Relaxed structures from a DFT study of CH3 adsorbed on Rh(211)

They can include metastable forms and reference structures, such as a clean host or a free molecule. Learned potentials proposed many of the starting structures, and made any amorphous part.

A slab (CH3Rh72), relaxed in rev-vdW-DF2 with the first 36 atoms held:
76
Lattice="10.4379 0 0 -2.0876 10.227 0 0 0 25" pbc="T T F"
Rh 9.394 0.852 6
Rh 7.307 2.557 6
Rh 5.219 4.261 6
Rh 3.131 5.966 6
Rh 1.044 7.67 6
Rh -1.044 9.375 6
Rh 3.479 0 6.778
Rh 1.392 1.704 6.778
Rh -0.696 3.409 6.778
Rh 7.654 5.114 6.778
Rh 5.567 6.818 6.778
Rh 3.479 8.523 6.778
Rh 5.915 0.852 7.556
Rh 3.827 2.557 7.556
Rh 1.74 4.261 7.556
Rh -0.348 5.966 7.556
Rh 8.002 7.67 7.556
Rh 5.915 9.375 7.556
Rh 0 0 8.334
Rh 8.35 1.704 8.334
Rh 6.263 3.409 8.334
Rh 4.175 5.114 8.334
Rh 2.088 6.818 8.334
Rh 0 8.523 8.334
Rh 2.436 0.852 9.112
Rh 0.348 2.557 9.112
Rh 8.698 4.261 9.112
Rh 6.611 5.966 9.112
Rh 4.523 7.67 9.112
Rh 2.436 9.375 9.112
Rh 6.959 0 9.89
Rh 4.871 1.704 9.89
Rh 2.783 3.409 9.89
Rh 0.696 5.114 9.89
Rh -1.392 6.818 9.89
Rh 6.959 8.523 9.89
Rh 9.383 0.838 10.656
Rh 7.295 2.541 10.656
Rh 5.21 4.244 10.657
Rh 3.123 5.953 10.654
Rh 1.032 7.658 10.656
Rh -1.056 9.36 10.655
Rh 1.373 1.68 11.396
Rh 9.724 3.386 11.397
Rh 7.639 5.087 11.398
Rh 5.553 6.794 11.396
Rh 3.458 8.499 11.399
Rh 1.371 10.207 11.395
Rh 5.907 0.857 12.182
Rh 3.811 2.566 12.201
Rh 1.736 4.264 12.186
Rh -0.343 5.969 12.177
Rh 8.009 7.661 12.18
Rh 5.914 9.372 12.177
Rh 8.348 1.701 13.042
Rh 6.266 3.41 13.041
Rh 4.186 5.122 13.026
Rh 2.084 6.817 13.036
Rh 0.001 8.521 13.04
Rh 8.349 10.221 13.043
Rh 2.428 0.833 13.693
Rh 0.325 2.522 13.687
Rh 8.702 4.252 13.698
Rh 6.61 5.957 13.696
Rh 4.522 7.662 13.694
Rh 2.431 9.366 13.695
Rh 4.836 1.657 14.415
Rh 2.771 3.381 14.447
Rh 9.023 6.771 14.416
Rh 6.928 8.476 14.413
Rh 4.838 10.181 14.414
Rh 0.687 5.04 14.46
C 1.806 4.554 16.167
H 2.629 3.761 16.324
H 2.255 5.501 16.5
H 1.003 4.213 16.84

A slab (CH3Rh72), relaxed in rev-vdW-DF2 with the first 36 atoms held:
76
Lattice="10.4379 0 0 -2.0876 10.227 0 0 0 25" pbc="T T F"
Rh 9.394 0.852 6
Rh 7.307 2.557 6
Rh 5.219 4.261 6
Rh 3.131 5.966 6
Rh 1.044 7.67 6
Rh -1.044 9.375 6
Rh 3.479 0 6.778
Rh 1.392 1.704 6.778
Rh -0.696 3.409 6.778
Rh 7.654 5.114 6.778
Rh 5.567 6.818 6.778
Rh 3.479 8.523 6.778
Rh 5.915 0.852 7.556
Rh 3.827 2.557 7.556
Rh 1.74 4.261 7.556
Rh -0.348 5.966 7.556
Rh 8.002 7.67 7.556
Rh 5.915 9.375 7.556
Rh 0 0 8.334
Rh 8.35 1.704 8.334
Rh 6.263 3.409 8.334
Rh 4.175 5.114 8.334
Rh 2.088 6.818 8.334
Rh 0 8.523 8.334
Rh 2.436 0.852 9.112
Rh 0.348 2.557 9.112
Rh 8.698 4.261 9.112
Rh 6.611 5.966 9.112
Rh 4.523 7.67 9.112
Rh 2.436 9.375 9.112
Rh 6.959 0 9.89
Rh 4.871 1.704 9.89
Rh 2.783 3.409 9.89
Rh 0.696 5.114 9.89
Rh -1.392 6.818 9.89
Rh 6.959 8.523 9.89
Rh 9.382 0.84 10.656
Rh 7.294 2.542 10.655
Rh 5.208 4.247 10.656
Rh 3.12 5.95 10.656
Rh 1.035 7.653 10.657
Rh -1.052 9.361 10.654
Rh 1.37 1.681 11.399
Rh 9.721 3.389 11.395
Rh 7.636 5.089 11.396
Rh 5.549 6.795 11.397
Rh 3.464 8.495 11.398
Rh 1.378 10.203 11.396
Rh 5.921 0.843 12.179
Rh 3.826 2.554 12.177
Rh 1.732 4.266 12.182
Rh -0.365 5.975 12.202
Rh 7.999 7.673 12.186
Rh 5.92 9.377 12.177
Rh 8.352 1.702 13.039
Rh 6.261 3.403 13.043
Rh 4.172 5.109 13.041
Rh 2.09 6.818 13.04
Rh 0.011 8.53 13.025
Rh 8.347 10.226 13.035
Rh 2.434 0.844 13.694
Rh 0.343 2.547 13.695
Rh 8.69 4.241 13.693
Rh 6.588 5.93 13.687
Rh 4.527 7.661 13.698
Rh 2.435 9.366 13.696
Rh 4.84 1.658 14.413
Rh 2.75 3.363 14.414
Rh 0.661 5.065 14.415
Rh 9.032 6.788 14.447
Rh 4.848 10.18 14.415
Rh 6.95 8.449 14.46
C 8.064 7.95 16.168
H 8.872 7.144 16.331
H 8.523 8.891 16.507
H 7.25 7.618 16.832

A slab (CH3Rh72), relaxed in rev-vdW-DF2 with the first 36 atoms held:
76
Lattice="10.4379 0 0 -2.0876 10.227 0 0 0 25" pbc="T T F"
Rh 9.394 0.852 6
Rh 7.307 2.557 6
Rh 5.219 4.261 6
Rh 3.131 5.966 6
Rh 1.044 7.67 6
Rh -1.044 9.375 6
Rh 3.479 0 6.778
Rh 1.392 1.704 6.778
Rh -0.696 3.409 6.778
Rh 7.654 5.114 6.778
Rh 5.567 6.818 6.778
Rh 3.479 8.523 6.778
Rh 5.915 0.852 7.556
Rh 3.827 2.557 7.556
Rh 1.74 4.261 7.556
Rh -0.348 5.966 7.556
Rh 8.002 7.67 7.556
Rh 5.915 9.375 7.556
Rh 0 0 8.334
Rh 8.35 1.704 8.334
Rh 6.263 3.409 8.334
Rh 4.175 5.114 8.334
Rh 2.088 6.818 8.334
Rh 0 8.523 8.334
Rh 2.436 0.852 9.112
Rh 0.348 2.557 9.112
Rh 8.698 4.261 9.112
Rh 6.611 5.966 9.112
Rh 4.523 7.67 9.112
Rh 2.436 9.375 9.112
Rh 6.959 0 9.89
Rh 4.871 1.704 9.89
Rh 2.783 3.409 9.89
Rh 0.696 5.114 9.89
Rh -1.392 6.818 9.89
Rh 6.959 8.523 9.89
Rh 9.386 0.839 10.654
Rh 7.295 2.545 10.656
Rh 5.207 4.246 10.655
Rh 3.12 5.951 10.656
Rh 1.032 7.655 10.656
Rh -1.053 9.357 10.657
Rh 1.378 1.681 11.396
Rh 9.721 3.386 11.398
Rh 7.634 5.093 11.395
Rh 5.548 6.794 11.396
Rh 3.461 8.499 11.397
Rh 1.376 10.2 11.398
Rh 5.92 0.855 12.177
Rh 3.834 2.547 12.179
Rh 1.738 4.258 12.177
Rh -0.356 5.971 12.182
Rh 7.985 7.679 12.202
Rh 5.911 9.377 12.185
Rh 0.01 0.008 13.025
Rh 8.347 1.703 13.035
Rh 6.264 3.406 13.039
Rh 4.173 5.107 13.043
Rh 2.084 6.814 13.041
Rh 0.002 8.523 13.04
Rh 2.435 0.843 13.696
Rh 0.347 2.548 13.694
Rh 8.693 4.252 13.695
Rh 6.602 5.946 13.693
Rh 4.5 7.634 13.687
Rh 2.439 9.365 13.698
Rh 4.848 1.658 14.415
Rh 2.753 3.362 14.413
Rh 0.662 5.067 14.414
Rh 9.011 6.769 14.415
Rh 6.945 8.494 14.447
Rh 4.863 10.153 14.461
C 5.984 9.662 16.165
H 6.795 8.859 16.331
H 8.528 0.378 16.499
H 5.173 9.33 16.834

A slab (CH3Rh72), relaxed in rev-vdW-DF2 with the first 36 atoms held:
76
Lattice="10.4379 0 0 -2.0876 10.227 0 0 0 25" pbc="T T F"
Rh 9.394 0.852 6
Rh 7.307 2.557 6
Rh 5.219 4.261 6
Rh 3.131 5.966 6
Rh 1.044 7.67 6
Rh -1.044 9.375 6
Rh 3.479 0 6.778
Rh 1.392 1.704 6.778
Rh -0.696 3.409 6.778
Rh 7.654 5.114 6.778
Rh 5.567 6.818 6.778
Rh 3.479 8.523 6.778
Rh 5.915 0.852 7.556
Rh 3.827 2.557 7.556
Rh 1.74 4.261 7.556
Rh -0.348 5.966 7.556
Rh 8.002 7.67 7.556
Rh 5.915 9.375 7.556
Rh 0 0 8.334
Rh 8.35 1.704 8.334
Rh 6.263 3.409 8.334
Rh 4.175 5.114 8.334
Rh 2.088 6.818 8.334
Rh 0 8.523 8.334
Rh 2.436 0.852 9.112
Rh 0.348 2.557 9.112
Rh 8.698 4.261 9.112
Rh 6.611 5.966 9.112
Rh 4.523 7.67 9.112
Rh 2.436 9.375 9.112
Rh 6.959 0 9.89
Rh 4.871 1.704 9.89
Rh 2.783 3.409 9.89
Rh 0.696 5.114 9.89
Rh -1.392 6.818 9.89
Rh 6.959 8.523 9.89
Rh 9.383 0.841 10.66
Rh 7.298 2.544 10.66
Rh 5.208 4.251 10.655
Rh 3.122 5.952 10.654
Rh 1.033 7.658 10.654
Rh -1.052 9.362 10.655
Rh 1.373 1.68 11.393
Rh 9.729 3.393 11.385
Rh 7.634 5.09 11.393
Rh 5.536 6.801 11.416
Rh 3.459 8.497 11.405
Rh 1.382 10.194 11.416
Rh 5.915 0.851 12.18
Rh 3.825 2.554 12.172
Rh 1.736 4.257 12.175
Rh -0.351 5.962 12.175
Rh 8 7.668 12.172
Rh 5.913 9.374 12.18
Rh 0.001 0.002 13.041
Rh 8.347 1.701 13.048
Rh 6.264 3.41 13.041
Rh 4.174 5.107 13.039
Rh 2.069 6.796 13.014
Rh -0.006 8.52 13.039
Rh 2.425 0.846 13.692
Rh 0.335 2.544 13.691
Rh 8.688 4.246 13.691
Rh 6.607 5.954 13.692
Rh 4.521 7.642 13.736
Rh 2.408 9.367 13.736
Rh 4.822 1.709 14.411
Rh 2.743 3.37 14.412
Rh 0.653 5.061 14.413
Rh 9.016 6.771 14.412
Rh 6.972 8.475 14.411
Rh 4.855 10.207 14.42
C 3.602 8.673 15.562
H 3.895 7.623 15.814
H 2.515 8.749 15.814
H 4.143 9.335 16.285

A slab (CH3Rh72), relaxed in rev-vdW-DF2 with the first 36 atoms held:
76
Lattice="10.4379 0 0 -2.0876 10.227 0 0 0 25" pbc="T T F"
Rh 9.394 0.852 6
Rh 7.307 2.557 6
Rh 5.219 4.261 6
Rh 3.131 5.966 6
Rh 1.044 7.67 6
Rh -1.044 9.375 6
Rh 3.479 0 6.778
Rh 1.392 1.704 6.778
Rh -0.696 3.409 6.778
Rh 7.654 5.114 6.778
Rh 5.567 6.818 6.778
Rh 3.479 8.523 6.778
Rh 5.915 0.852 7.556
Rh 3.827 2.557 7.556
Rh 1.74 4.261 7.556
Rh -0.348 5.966 7.556
Rh 8.002 7.67 7.556
Rh 5.915 9.375 7.556
Rh 0 0 8.334
Rh 8.35 1.704 8.334
Rh 6.263 3.409 8.334
Rh 4.175 5.114 8.334
Rh 2.088 6.818 8.334
Rh 0 8.523 8.334
Rh 2.436 0.852 9.112
Rh 0.348 2.557 9.112
Rh 8.698 4.261 9.112
Rh 6.611 5.966 9.112
Rh 4.523 7.67 9.112
Rh 2.436 9.375 9.112
Rh 6.959 0 9.89
Rh 4.871 1.704 9.89
Rh 2.783 3.409 9.89
Rh 0.696 5.114 9.89
Rh -1.392 6.818 9.89
Rh 6.959 8.523 9.89
Rh 9.383 0.842 10.658
Rh 7.298 2.546 10.656
Rh 5.212 4.248 10.659
Rh 3.121 5.953 10.656
Rh 1.037 7.662 10.655
Rh -1.054 9.362 10.656
Rh 1.367 1.684 11.396
Rh 9.715 3.39 11.411
Rh 7.641 5.083 11.411
Rh 5.552 6.79 11.396
Rh 3.46 8.498 11.394
Rh 1.372 10.203 11.394
Rh 5.912 0.849 12.175
Rh 3.825 2.554 12.175
Rh 1.734 4.262 12.172
Rh -0.36 5.951 12.181
Rh 8.004 7.665 12.172
Rh 5.912 9.372 12.175
Rh 8.346 1.696 13.031
Rh 6.256 3.403 13.031
Rh 4.171 5.114 13.04
Rh 2.081 6.814 13.042
Rh -0.003 8.516 13.042
Rh -2.087 10.223 13.04
Rh 2.428 0.841 13.693
Rh 0.345 2.546 13.69
Rh 6.601 5.96 13.69
Rh 4.513 7.661 13.693
Rh 2.424 9.361 13.693
Rh 8.677 4.235 13.812
Rh 4.835 1.658 14.413
Rh 2.754 3.365 14.409
Rh 0.68 5.078 14.416
Rh 9.015 6.796 14.415
Rh 6.921 8.485 14.409
Rh 4.833 10.182 14.412
C 8.358 3.844 15.84
H 7.693 2.968 15.892
H 9.316 3.622 16.332
H 7.877 4.713 16.314
